Relaxed structures: I-42d AgGaS2(101) on P-4m2 AlInP2(100) [zincblende (110)]

2 cells of AgGaS2(101) on 3 of AlInP2(100), with [010] along [001]; the film is strained by +1.7% and −0.8% in the plane and −0.3% along its normal. The learned potential PET-MAD placed the film on the substrate, for up to three pairs of terminations. DFT then relaxed up to 6 Å on each side of the interface, with the rest of the substrate held and the rest of the film rigid, and the same atoms of each slab alone.

The interface (20 Ag, 15 Al, 20 Ga, 15 In, 30 P and 40 S atoms), relaxed in r2SCAN+rVV10:
140
Lattice="0 5.688 0 -11.9988 0 0 0 0 57.6" pbc="T T F"
P -10.004 3.938 6.988
P -6.004 3.938 6.988
P -2.005 3.938 6.988
In -8.005 5.266 7.571
In -4.005 5.266 7.571
In -0.006 5.266 7.571
P -8 1.528 9.126
P -4 1.528 9.126
P 0 1.528 9.126
Al -9.998 2.82 9.077
Al -5.999 2.82 9.077
Al -1.999 2.82 9.077
P -9.998 4.105 11.119
P -5.998 4.105 11.119
P -1.999 4.105 11.119
In -11.997 5.67 11.166
In -7.997 5.67 11.166
In -3.997 5.67 11.166
P -7.999 1.55 13.134
P -4 1.55 13.134
P 0 1.55 13.134
Al -9.999 2.844 13.134
Al -5.999 2.844 13.134
Al -2 2.844 13.134
In -7.999 0 15.134
In -4 0 15.134
In 0 0 15.134
P -9.999 4.138 15.134
P -5.999 4.138 15.134
P -2 4.138 15.134
P -7.999 1.55 17.134
P -4 1.55 17.134
P 0 1.55 17.134
Al -9.999 2.844 17.134
Al -5.999 2.844 17.134
Al -2 2.844 17.134
In -7.999 0 19.134
In -4 0 19.134
In 0 0 19.134
P -9.999 4.138 19.134
P -5.999 4.138 19.134
P -2 4.138 19.134
P -11.989 1.562 21.094
Al -10 2.85 21.109
Al -1.994 2.825 21.105
P -7.995 1.55 21.151
P -4.011 1.523 21.191
Al -6.001 2.843 21.163
P -1.911 4.169 23.038
P -10.012 4.165 23.067
In -3.979 5.55 23.142
In -8.032 0.016 23.163
In -11.958 0.115 23.16
P -6.053 4.12 23.233
Al -1.843 2.747 24.9
P -3.925 1.512 25.067
Al -10.242 2.929 25.071
P -8.11 1.656 25.159
Al -5.949 2.728 25.167
P -0.002 1.413 25.275
S -8.031 0.345 26.856
S -2.399 3.777 26.902
Ga -10.089 4.506 27.048
Ga -3.699 1.887 27.343
S -5.743 3.103 27.556
S -11.418 0.2 28.297
Ga -7.543 1.923 28.502
Ga -1.371 4.922 28.608
S -9.109 3.448 28.932
S -3.201 0.594 29.092
Ag -5.185 4.737 29.491
Ag -11.073 2.215 29.835
S -6.963 0.735 30.343
S -1.117 3.557 30.43
Ag -8.909 4.892 31.027
Ag -3.008 2.083 31.158
S -10.882 0.557 31.824
S -4.975 3.476 31.755
Ga -6.618 1.974 32.255
Ga -0.618 4.818 32.255
S -2.467 0.326 32.875
S -8.466 3.17 32.875
Ga -10.313 1.974 33.497
Ga -4.314 4.818 33.497
S -6.058 0.54 33.938
S -0.059 3.384 33.938
Ag -2.021 1.993 34.745
Ag -8.021 4.837 34.745
S -9.884 0.752 35.374
S -3.885 3.596 35.374
Ag -5.746 1.992 36.001
Ag -11.746 4.836 36.001
S -1.709 0.542 36.81
S -7.708 3.386 36.81
Ga -9.452 1.974 37.252
Ga -3.452 4.818 37.252
S -5.301 0.326 37.872
S -11.3 3.17 37.872
Ga -1.148 1.974 38.494
Ga -7.148 4.818 38.494
S -8.892 0.54 38.935
S -2.892 3.384 38.935
Ag -4.855 1.993 39.742
Ag -10.854 4.837 39.742
S -0.719 0.752 40.372
S -6.718 3.596 40.372
Ag -8.58 1.992 40.999
Ag -2.581 4.836 40.999
S -4.543 0.542 41.807
S -10.542 3.386 41.807
Ga -0.286 1.974 42.25
Ga -6.286 4.818 42.25
S -8.134 0.326 42.87
S -2.135 3.17 42.87
Ga -3.982 1.974 43.491
Ga -9.982 4.818 43.491
S -11.726 0.54 43.932
S -5.726 3.384 43.932
Ag -7.689 1.993 44.739
Ag -1.689 4.837 44.739
S -3.553 0.752 45.369
S -9.552 3.596 45.369
Ag -11.4 1.974 46.009
Ag -5.4 4.818 46.009
S -7.344 0.549 46.807
S -1.344 3.393 46.807
Ga -3.076 1.976 47.228
Ga -9.076 4.82 47.228
S -10.939 0.301 47.866
S -4.94 3.145 47.866
Ga -6.744 1.889 48.592
Ga -0.744 4.733 48.592
S -2.611 0.421 48.865
S -8.61 3.265 48.865
Ag -10.894 2.26 49.384
Ag -4.894 5.104 49.384
Ag -1.638 2.129 50.159
Ag -7.637 4.973 50.159
S -6.241 1.105 50.629
S -0.241 3.949 50.629

The strained slab of I-42d AgGaS2(101) alone (20 Ag, 20 Ga and 40 S atoms), relaxed in r2SCAN+rVV10:
80
Lattice="0 5.688 0 -11.9988 0 0 0 0 38.4" pbc="T T F"
S -8.101 0.477 7.319
S -2.101 3.319 7.322
S -11.76 0.37 8.109
S -5.76 3.214 8.11
Ga -3.746 2.308 8.341
Ga -9.744 5.152 8.341
Ga -7.489 1.96 8.891
Ga -1.49 4.803 8.891
S -3.34 0.432 9.472
S -9.34 3.276 9.472
Ag -11.364 1.844 10.131
Ag -5.365 4.689 10.131
S -7.055 0.776 10.824
S -1.054 3.619 10.824
Ag -2.907 2.003 11.436
Ag -8.907 4.847 11.437
S -10.878 0.542 12.26
S -4.878 3.386 12.26
Ga -6.611 1.972 12.707
Ga -0.612 4.816 12.707
S -2.46 0.325 13.327
S -8.459 3.169 13.327
Ga -10.307 1.972 13.949
Ga -4.307 4.816 13.949
S -6.051 0.538 14.39
S -0.052 3.382 14.39
Ag -2.014 1.991 15.196
Ag -8.014 4.835 15.196
S -9.877 0.751 15.826
S -3.878 3.595 15.826
Ag -5.739 1.99 16.453
Ag -11.739 4.834 16.453
S -1.702 0.541 17.262
S -7.702 3.385 17.262
Ga -9.445 1.972 17.704
Ga -3.445 4.816 17.704
S -5.294 0.325 18.324
S -11.293 3.169 18.324
Ga -1.142 1.972 18.946
Ga -7.141 4.816 18.946
S -8.885 0.538 19.387
S -2.886 3.382 19.387
Ag -4.848 1.991 20.194
Ag -10.848 4.835 20.194
S -0.712 0.751 20.823
S -6.711 3.595 20.823
Ag -8.573 1.99 21.45
Ag -2.574 4.834 21.45
S -4.536 0.541 22.259
S -10.536 3.385 22.259
Ga -0.28 1.972 22.702
Ga -6.279 4.816 22.702
S -8.127 0.325 23.321
S -2.128 3.169 23.321
Ga -3.975 1.972 23.943
Ga -9.975 4.816 23.943
S -11.719 0.538 24.384
S -5.719 3.382 24.384
Ag -7.682 1.991 25.191
Ag -1.683 4.835 25.191
S -3.546 0.751 25.821
S -9.545 3.595 25.821
Ag -11.393 1.972 26.461
Ag -5.393 4.816 26.461
S -7.337 0.547 27.259
S -1.337 3.391 27.259
Ga -3.07 1.974 27.68
Ga -9.069 4.818 27.68
S -10.932 0.299 28.318
S -4.933 3.143 28.318
Ga -6.737 1.888 29.044
Ga -0.737 4.732 29.044
S -2.604 0.42 29.317
S -8.603 3.264 29.317
Ag -10.887 2.258 29.836
Ag -4.887 5.102 29.836
Ag -1.631 2.127 30.61
Ag -7.63 4.971 30.61
S -6.234 1.103 31.081
S -0.234 3.947 31.081

The interface (20 Ag, 15 Al, 20 Ga, 15 In, 30 P and 40 S atoms), relaxed in r2SCAN+rVV10:
140
Lattice="0 5.688 0 -11.9988 0 0 0 0 57.6" pbc="T T F"
P -10.004 3.938 6.947
P -6.004 3.938 6.947
P -2.005 3.938 6.947
In -8.005 5.266 7.53
In -4.005 5.266 7.53
In -0.006 5.266 7.53
Al -9.998 2.82 9.036
Al -5.999 2.82 9.036
Al -1.999 2.82 9.036
P -8 1.528 9.085
P -4 1.528 9.085
P 0 1.528 9.085
P -9.998 4.105 11.078
P -5.998 4.105 11.078
P -1.999 4.105 11.078
In -11.997 5.67 11.126
In -7.997 5.67 11.126
In -3.997 5.67 11.126
P -7.999 1.55 13.094
P -4 1.55 13.094
P 0 1.55 13.094
Al -9.999 2.844 13.094
Al -5.999 2.844 13.094
Al -2 2.844 13.094
In -7.999 0 15.093
In -4 0 15.093
In 0 0 15.093
P -9.999 4.138 15.093
P -5.999 4.138 15.093
P -2 4.138 15.093
P -7.999 1.55 17.093
P -4 1.55 17.093
P 0 1.55 17.093
Al -9.999 2.844 17.093
Al -5.999 2.844 17.093
Al -2 2.844 17.093
In -7.999 0 19.093
In -4 0 19.093
In 0 0 19.093
P -9.999 4.138 19.093
P -5.999 4.138 19.093
P -2 4.138 19.093
P -0.019 1.591 21.039
Al -9.963 2.804 21.031
P -7.977 1.518 21.141
P -4.005 1.527 21.123
Al -5.993 2.857 21.113
Al -2.043 2.861 21.117
In -0.061 5.607 22.909
P -9.993 4.184 22.954
P -5.984 4.193 23.11
In -7.977 0.026 23.227
In -3.997 0.077 23.23
P -2.035 4.095 23.188
Al -9.993 2.53 24.555
P -11.897 1.291 24.99
Al -1.855 2.595 25.097
Al -6.049 2.971 25.138
P -8.013 1.62 25.243
P -4.002 1.679 25.2
Ag -11.997 5.134 26.524
S -6.764 4.546 26.735
Ag -4.901 0.403 27
S -1.256 3.167 27.298
Ag -8.976 1.398 27.445
Ag -3.276 4.105 28.386
S -10.877 0.232 28.688
S -5.08 2.507 28.676
Ga -6.733 4.03 28.941
Ga -0.673 1.665 28.982
S -8.687 3.002 29.534
S -2.492 0.364 29.634
Ga -10.414 4.319 30.273
Ga -4.445 1.279 30.419
S -6.211 5.522 30.667
S -0.152 2.938 30.788
Ag -8.081 1.446 31.458
Ag -2.144 4.333 31.475
S -3.915 2.619 32.171
S -9.915 5.463 32.171
Ag -11.777 1.38 32.798
Ag -5.777 4.224 32.798
S -7.739 2.829 33.607
S -1.74 5.673 33.607
Ga -3.483 1.398 34.049
Ga -9.482 4.242 34.049
S -5.331 0.202 34.669
S -11.331 3.046 34.669
Ga -7.179 1.398 35.291
Ga -1.179 4.242 35.291
S -2.923 2.832 35.732
S -8.923 5.676 35.732
Ag -10.885 1.379 36.538
Ag -4.886 4.223 36.538
S -6.749 2.619 37.168
S -0.75 5.463 37.168
Ag -2.611 1.38 37.795
Ag -8.611 4.224 37.795
S -10.573 2.829 38.604
S -4.574 5.673 38.604
Ga -6.317 1.398 39.046
Ga -0.317 4.242 39.046
S -8.165 0.202 39.666
S -2.166 3.046 39.666
Ga -10.012 1.398 40.288
Ga -4.013 4.242 40.288
S -5.757 2.832 40.729
S -11.756 5.676 40.729
Ag -1.72 1.379 41.535
Ag -7.72 4.223 41.535
S -9.583 2.619 42.166
S -3.583 5.463 42.166
Ag -5.445 1.38 42.792
Ag -11.445 4.224 42.792
S -1.408 2.829 43.601
S -7.407 5.673 43.601
Ga -9.15 1.398 44.044
Ga -3.151 4.242 44.044
S -10.999 0.202 44.663
S -4.999 3.046 44.663
Ga -0.847 1.398 45.285
Ga -6.847 4.242 45.285
S -8.591 2.832 45.726
S -2.591 5.676 45.726
Ag -4.561 1.368 46.56
Ag -10.56 4.212 46.56
S -0.412 2.594 47.168
S -6.411 5.438 47.168
Ag -8.112 1.515 47.845
Ag -2.113 4.359 47.845
S -10.135 0.098 48.526
S -4.136 2.942 48.526
Ga -11.99 1.407 49.102
Ga -5.991 4.251 49.102
Ga -3.738 1.059 49.645
Ga -9.737 3.903 49.645
S -1.723 0.148 49.869
S -7.723 2.992 49.869
S -5.384 0.051 50.669
S -11.383 2.895 50.669

The strained slab of I-42d AgGaS2(101) alone (20 Ag, 20 Ga and 40 S atoms), relaxed in r2SCAN+rVV10:
80
Lattice="0 5.688 0 -11.9988 0 0 0 0 38.4" pbc="T T F"
S -1.262 2.278 7.332
S -7.263 5.122 7.332
Ag -5.872 1.28 7.74
Ag -11.87 4.123 7.739
Ag -8.609 1.149 8.548
Ag -2.609 3.992 8.546
S -10.883 0.11 9.07
S -4.883 2.954 9.07
Ga -0.735 1.498 9.358
Ga -6.735 4.342 9.358
S -2.541 0.243 10.079
S -8.54 3.088 10.081
Ga -4.405 1.416 10.715
Ga -10.405 4.26 10.715
S -0.131 2.836 11.139
S -6.13 5.68 11.139
Ag -8.074 1.413 11.934
Ag -2.076 4.259 11.934
S -3.927 2.634 12.581
S -9.927 5.478 12.581
Ag -11.789 1.395 13.208
Ag -5.789 4.239 13.208
S -1.752 0 14.017
S -7.752 2.844 14.017
Ga -3.495 1.413 14.459
Ga -9.495 4.256 14.459
S -5.343 0.216 15.079
S -11.343 3.06 15.079
Ga -7.191 1.413 15.7
Ga -1.191 4.256 15.7
S -8.935 0.002 16.141
S -2.935 2.846 16.141
Ag -10.897 1.393 16.948
Ag -4.898 4.237 16.948
S -6.761 2.634 17.578
S -0.762 5.478 17.578
Ag -2.624 1.395 18.205
Ag -8.623 4.239 18.205
S -4.586 0 19.014
S -10.585 2.844 19.014
Ga -6.329 1.413 19.456
Ga -0.329 4.256 19.456
S -8.177 0.216 20.076
S -2.178 3.06 20.076
Ga -10.025 1.413 20.697
Ga -4.025 4.256 20.697
S -11.768 0.002 21.139
S -5.769 2.846 21.139
Ag -1.732 1.393 21.945
Ag -7.732 4.237 21.945
S -9.595 2.634 22.575
S -3.595 5.478 22.575
Ag -5.457 1.395 23.202
Ag -11.457 4.239 23.202
S -7.42 0 24.011
S -1.42 2.844 24.011
Ga -9.163 1.413 24.453
Ga -3.163 4.256 24.453
S -11.011 0.216 25.073
S -5.012 3.06 25.073
Ga -0.86 1.413 25.695
Ga -6.859 4.256 25.695
S -2.603 0.002 26.136
S -8.603 2.846 26.136
Ag -4.573 1.382 26.97
Ag -10.573 4.226 26.97
S -0.424 2.608 27.578
S -6.423 5.452 27.578
Ag -8.124 1.529 28.255
Ag -2.125 4.373 28.255
S -10.147 0.113 28.935
S -4.148 2.957 28.935
Ga -0.004 1.422 29.512
Ga -6.003 4.266 29.512
Ga -3.75 1.073 30.055
Ga -9.75 3.917 30.055
S -1.735 0.162 30.278
S -7.735 3.006 30.278
S -5.396 0.066 31.079
S -11.395 2.91 31.079

The interface (20 Ag, 15 Al, 20 Ga, 15 In, 30 P and 40 S atoms), relaxed in r2SCAN+rVV10:
140
Lattice="0 5.688 0 -11.9988 0 0 0 0 57.6" pbc="T T F"
P -8.002 1.447 6.865
P -4.002 1.447 6.865
P -0.003 1.447 6.865
Al -10.001 2.474 7.539
Al -6.002 2.474 7.539
Al -2.002 2.474 7.539
In -11.997 0.021 8.99
In -7.998 0.021 8.99
In -3.998 0.021 8.99
P -9.999 4.163 9.157
P -5.999 4.163 9.157
P -2 4.163 9.157
P -7.998 1.526 11.077
P -3.999 1.526 11.077
P 0.001 1.526 11.077
Al -9.998 2.829 11.134
Al -5.998 2.829 11.134
Al -1.999 2.829 11.134
In -7.999 0 13.106
In -4 0 13.106
In 0 0 13.106
P -9.999 4.138 13.106
P -5.999 4.138 13.106
P -2 4.138 13.106
P -7.999 1.55 15.106
P -4 1.55 15.106
P 0 1.55 15.106
Al -9.999 2.844 15.106
Al -5.999 2.844 15.106
Al -2 2.844 15.106
In -7.999 0 17.105
In -4 0 17.105
In 0 0 17.105
P -9.999 4.138 17.105
P -5.999 4.138 17.105
P -2 4.138 17.105
P -7.999 1.55 19.105
P -4 1.55 19.105
P 0 1.55 19.105
Al -9.999 2.844 19.105
Al -5.999 2.844 19.105
Al -2 2.844 19.105
P -1.993 4.176 21.025
P -9.983 4.13 21.13
In -11.979 5.685 21.097
In -4.017 5.679 21.086
In -8.003 0.022 21.151
P -6.02 4.122 21.15
P -3.946 1.596 23.04
Al -1.929 2.918 23.017
P 0.001 1.518 23.093
Al -10.053 2.838 23.135
Al -5.979 2.778 23.144
P -8.03 1.573 23.22
In -3.817 5.49 24.763
P -1.968 3.916 25.085
P -5.955 4.115 25.109
P -10.156 4.295 25.088
In -7.976 5.598 25.11
In -0.306 0.09 25.193
S -10.029 3.094 26.875
S -4.321 0.725 27.087
Ga -0.093 1.654 27.257
Ga -5.692 4.605 27.423
S -7.699 0.151 27.742
S -1.538 3.083 28.281
Ga -9.526 4.685 28.566
Ga -3.402 1.975 28.75
S -11.098 0.528 29.062
S -5.244 3.309 29.195
Ag -7.226 1.779 29.649
Ag -1.04 4.929 29.952
S -8.987 3.5 30.437
S -3.071 0.617 30.552
Ag -10.883 1.957 31.173
Ag -4.976 4.812 31.225
S -6.944 0.514 31.884
S -0.87 3.3 31.943
Ga -2.607 1.875 32.373
Ga -8.606 4.719 32.373
S -10.455 0.228 32.993
S -4.455 3.072 32.993
Ga -6.303 1.875 33.614
Ga -0.303 4.719 33.614
S -2.047 0.442 34.055
S -8.046 3.285 34.055
Ag -10.009 1.894 34.862
Ag -4.01 4.738 34.862
S -5.873 0.654 35.492
S -11.872 3.498 35.492
Ag -1.735 1.893 36.119
Ag -7.735 4.737 36.119
S -9.697 0.444 36.928
S -3.697 3.288 36.928
Ga -5.441 1.875 37.37
Ga -11.44 4.719 37.37
S -1.29 0.228 37.99
S -7.289 3.072 37.99
Ga -9.136 1.875 38.611
Ga -3.137 4.719 38.611
S -4.881 0.442 39.052
S -10.88 3.285 39.052
Ag -0.844 1.894 39.859
Ag -6.843 4.738 39.859
S -8.707 0.654 40.489
S -2.707 3.498 40.489
Ag -4.569 1.893 41.116
Ag -10.569 4.737 41.116
S -0.532 0.444 41.925
S -6.531 3.288 41.925
Ga -8.274 1.875 42.367
Ga -2.275 4.719 42.367
S -4.123 0.228 42.987
S -10.123 3.072 42.987
Ga -11.97 1.875 43.608
Ga -5.971 4.719 43.608
S -7.715 0.442 44.05
S -1.715 3.285 44.05
Ag -3.678 1.894 44.856
Ag -9.677 4.738 44.856
S -11.54 0.654 45.486
S -5.541 3.498 45.486
Ag -7.389 1.876 46.126
Ag -1.389 4.72 46.126
S -3.333 0.451 46.925
S -9.332 3.295 46.925
Ga -11.064 1.878 47.345
Ga -5.065 4.722 47.345
S -6.928 0.202 47.984
S -0.929 3.046 47.984
Ga -2.733 1.791 48.71
Ga -8.732 4.635 48.71
S -10.598 0.323 48.982
S -4.599 3.167 48.982
Ag -6.883 2.162 49.502
Ag -0.883 5.005 49.502
Ag -9.625 2.03 50.276
Ag -3.626 4.874 50.276
S -2.23 1.006 50.746
S -8.229 3.85 50.746
